Relaxed structures: GaP0.5Sb0.5/AlP on GaAs0.61P0.39(001)

Each layer is strained to the substrate's lattice, and an alloy is one quasirandom cell.

Bulk GaP0.5Sb0.5, strained in its (001) plane (16 Ga, 8 P and 8 Sb atoms), relaxed in r2SCAN+rVV10:
32
Lattice="7.8729 0 0 0 7.8729 0 0 0 11.8559" pbc="T T T"
Ga 7.726 3.78 0.739
Ga 7.855 0.113 0.893
Ga 4.141 3.947 0.903
Ga 3.919 0.025 1.054
P 5.938 0.032 2.297
P 1.905 0.064 2.307
Sb 1.946 3.917 2.272
P 5.987 3.887 2.314
Ga 6.026 5.907 3.576
Ga 5.928 1.945 3.704
Ga 1.804 6.068 3.703
Ga 1.965 1.846 3.836
P 3.987 1.886 5.096
P 7.841 1.934 5.113
Sb 3.954 5.927 5.138
P 7.81 5.968 5.102
Ga 7.849 3.954 6.355
Ga 7.761 0.016 6.517
Ga 3.927 3.732 6.507
Ga 4.094 0.147 6.672
Sb 1.944 0.039 8.106
P 5.977 0.089 8.054
Sb 1.901 3.851 8.071
Sb 5.938 3.912 8.078
Ga 5.917 6.101 9.448
Ga 6.04 1.833 9.633
Ga 2.006 5.867 9.633
Ga 1.771 1.956 9.818
Sb 3.961 1.936 11.187
P 7.784 1.896 11.212
Sb 7.834 5.93 11.161
Sb 4.021 5.972 11.195

Bulk AlP, strained in its (001) plane (AlP), relaxed in r2SCAN+rVV10:
{"group": "I-4m2", "cell": {"a": 3.936, "c": 5.356}, "sites": [["Al", "2a", 0, 0, 0], ["P", "2d", 0, 0.5, 0.75]]}

A superlattice of the two layers (24 Al, 24 Ga, 38 P and 10 Sb atoms), relaxed in r2SCAN:
96
Lattice="7.8729 0 0 0 7.8729 0 0 0 33.8741" pbc="T T T"
Ga 7.865 0.028 0.847
Ga 4.061 3.943 0.798
Ga 7.775 3.903 0.752
Ga 3.94 0.004 0.888
P 1.944 0.036 2.232
P 5.922 0.014 2.219
P 5.937 3.911 2.222
Sb 1.961 3.931 2.3
Ga 5.989 5.906 3.532
Ga 5.919 1.95 3.624
Ga 1.835 6.089 3.701
Ga 1.969 1.817 3.788
P 3.991 1.88 5.063
P 7.831 1.927 5.061
P 7.799 5.971 5.054
Sb 3.964 5.933 5.153
Ga 7.847 3.952 6.325
Ga 7.75 0.017 6.493
Ga 3.926 3.721 6.498
Ga 4.097 0.157 6.672
Sb 1.935 0.04 8.101
P 5.979 0.091 8.058
Sb 1.896 3.85 8.067
Sb 5.941 3.909 8.075
Ga 5.919 6.103 9.462
Ga 6.039 1.833 9.646
Ga 2.006 5.868 9.647
Ga 1.773 1.954 9.83
Sb 3.965 1.932 11.219
P 7.783 1.892 11.229
Sb 7.833 5.938 11.191
Sb 4.024 5.979 11.225
Ga 7.713 3.773 12.616
Ga 7.861 0.125 12.799
Ga 4.153 3.949 12.794
Ga 3.922 0.026 12.97
Sb 1.938 3.909 14.132
P 5.95 0.042 14.228
P 1.903 0.072 14.239
P 5.994 3.883 14.227
Ga 6.058 5.905 15.505
Ga 1.784 6.034 15.591
Ga 5.927 1.953 15.666
Ga 1.966 1.887 15.758
Sb 3.944 5.912 16.994
P 3.964 1.94 17.067
P 7.859 1.952 17.082
P 7.837 5.927 17.068
Al 7.848 0.006 18.448
Al 7.87 3.933 18.413
Al 3.962 0.113 18.55
Al 3.935 3.805 18.515
P 1.944 0.017 19.823
P 1.941 3.913 19.818
P 5.928 3.916 19.823
P 5.931 0.02 19.869
Al 1.939 1.966 21.198
Al 5.931 1.977 21.214
Al 1.968 5.902 21.16
Al 5.906 5.895 21.175
P 3.932 1.97 22.526
P 0.004 5.9 22.527
P 3.933 5.901 22.52
P 0.003 1.97 22.576
Al 0.002 3.946 23.9
Al 3.934 3.937 23.883
Al 0 7.861 23.897
Al 3.935 7.871 23.879
P 1.972 3.939 25.24
P 5.901 3.939 25.241
P 1.972 7.869 25.241
P 5.9 7.868 25.242
Al 1.969 1.97 26.589
Al 5.904 1.968 26.594
Al 1.97 5.901 26.593
Al 5.902 5.903 26.598
P 0.004 1.972 27.944
P 3.933 1.971 27.945
P 0.004 5.901 27.946
P 3.933 5.9 27.943
Al 0.012 0 29.291
Al 0.001 3.936 29.308
Al 3.936 3.939 29.303
Al 3.927 7.869 29.286
P 5.902 7.869 30.609
P 1.972 3.94 30.665
P 5.901 3.941 30.659
P 1.974 7.869 30.659
Al 5.889 1.942 31.97
Al 1.982 1.968 32.008
Al 1.971 5.905 32.028
Al 5.907 5.933 31.989
P 7.852 1.943 33.302
P 3.956 1.952 33.357
P 3.96 5.93 33.36
P 7.856 5.925 33.353
